Relaxed surfaces of ScCuSn (F-43m)

Miller indices refer to the conventional cell with roughly a = 6.2 Å. A slab's termination, or an adsorbate's site, needn't be the most stable one. Unless it was free, the lattice is the bulk crystal's, which may come from another functional.

A (100) slab (10 Cu, 10 Sc and 10 Sn atoms), relaxed in r2SCAN:
30
Lattice="6.196 0 0 0 6.196 0 0 0 30.3901" pbc="T T F"
Cu 1.549 4.647 7.74
Sn 3.123 0.024 8.934
Sn 6.171 3.074 8.934
Sc 6.094 0.102 9.056
Sc 3.2 2.996 9.056
Cu 1.549 1.549 10.557
Cu 4.647 4.647 10.556
Sn 6.19 0.005 12.107
Sc 0.004 3.102 12.091
Sn 3.104 3.093 12.107
Sc 3.094 6.192 12.091
Cu 4.647 1.549 13.647
Cu 1.549 4.647 13.641
Sc 0.002 0 15.195
Sn 3.099 0 15.195
Sc 3.096 3.098 15.195
Sn 6.195 3.098 15.195
Cu 1.549 1.549 16.749
Cu 4.647 4.647 16.743
Sc 3.094 0.004 18.3
Sc 0.004 3.094 18.3
Sn 3.104 3.103 18.283
Sn 6.19 6.191 18.283
Cu 4.647 1.549 19.834
Cu 1.549 4.647 19.833
Sc 3.2 3.2 21.334
Sc 6.094 6.094 21.334
Sn 6.171 3.122 21.456
Sn 3.123 6.172 21.456
Cu 1.549 1.549 22.65

A (100) slab (5 Cu, 5 Sc and 5 Sn atoms), relaxed in r2SCAN with the first 6 atoms held:
15
Lattice="4.3813 0 0 0 4.3813 0 0 0 28.8411" pbc="T T F"
Sc 0 0 12.097
Sn 2.191 2.191 12.097
Cu 0 2.191 13.646
Sn 0 0 15.195
Sc 2.191 2.191 15.195
Cu 2.191 0 16.744
Cu 0 2.191 7.591
Sn 0 0 8.892
Sc 2.191 2.191 9.098
Cu 2.191 0 10.546
Sc 0 0 18.302
Sn 2.191 2.191 18.288
Cu 0 2.191 19.832
Sn 0 0 21.421
Sc 2.191 2.191 21.387

A (111) slab (4 Cu, 4 Sc and 4 Sn atoms), relaxed in r2SCAN with the first 6 atoms held:
12
Lattice="4.3813 0 0 -2.1906 3.7943 0 0 0 27.4205" pbc="T T F"
Sn 2.191 1.265 11.027
Cu 0 0 11.922
Sc 0 2.53 12.816
Sn 0 0 14.605
Cu 0 2.53 15.499
Sc 2.191 1.265 16.393
Sn 0 2.53 7.743
Cu 2.191 1.265 8.294
Sc 0 0 9.237
Sn 0 2.53 18.186
Cu 2.191 1.265 19.138
Sc 0 0 19.869

A (110) slab (7 Cu, 7 Sc and 7 Sn atoms), relaxed in r2SCAN:
21
Lattice="4.3813 0 0 0 6.196 0 0 0 28.0438" pbc="T T F"
Sn 0 3.118 7.351
Sc 0 0.02 7.522
Cu 2.191 1.635 7.554
Cu 0 4.638 9.648
Sn 2.191 6.165 9.628
Sc 2.191 3.087 9.653
Cu 2.191 1.526 11.834
Sn 0 3.085 11.838
Sc 0 6.186 11.825
Sc 2.191 3.079 14.022
Cu 0 4.634 14.022
Sn 2.191 6.171 14.022
Cu 2.191 1.526 16.209
Sn 0 3.085 16.205
Sc 0 6.186 16.218
Sc 2.191 3.087 18.391
Cu 0 4.638 18.395
Sn 2.191 6.165 18.416
Sc 0 0.02 20.521
Cu 2.191 1.635 20.489
Sn 0 3.118 20.693

A (331) slab (10 Cu, 10 Sc and 10 Sn atoms), relaxed in r2SCAN with the first 12 atoms held:
30
Lattice="4.3813 0 0 2.1906 9.5487 0 0 0 28.4039" pbc="T T F"
Sn 4.381 4.021 11.714
Cu 2.191 2.513 12.07
Sc 4.381 1.005 12.425
Sn 2.191 7.538 13.136
Cu 4.381 6.031 13.491
Sc 2.191 4.523 13.847
Sn 2.191 1.508 14.557
Cu 0 0 14.913
Sc 4.381 8.041 15.268
Sn 4.381 5.026 15.979
Cu 2.191 3.518 16.334
Sc 4.381 2.01 16.69
Sn 4.381 2.81 7.686
Cu 2.191 1.547 7.926
Sc 2.191 9.41 8.228
Sn 2.191 6.555 8.739
Cu 4.381 5.062 9.096
Sc 2.191 3.662 9.603
Sn 2.191 0.486 10.304
Cu 2.191 8.522 10.674
Sc 4.381 6.992 10.951
Sn 2.191 8.551 17.43
Cu 4.381 7.052 17.756
Sc 2.191 5.536 18.079
Sn 2.191 2.44 18.806
Cu 4.381 0.953 19.226
Sc 4.381 8.99 19.624
Sn 4.381 6.06 20.33
Cu 2.191 4.589 20.445
Sc 4.381 3.108 20.682
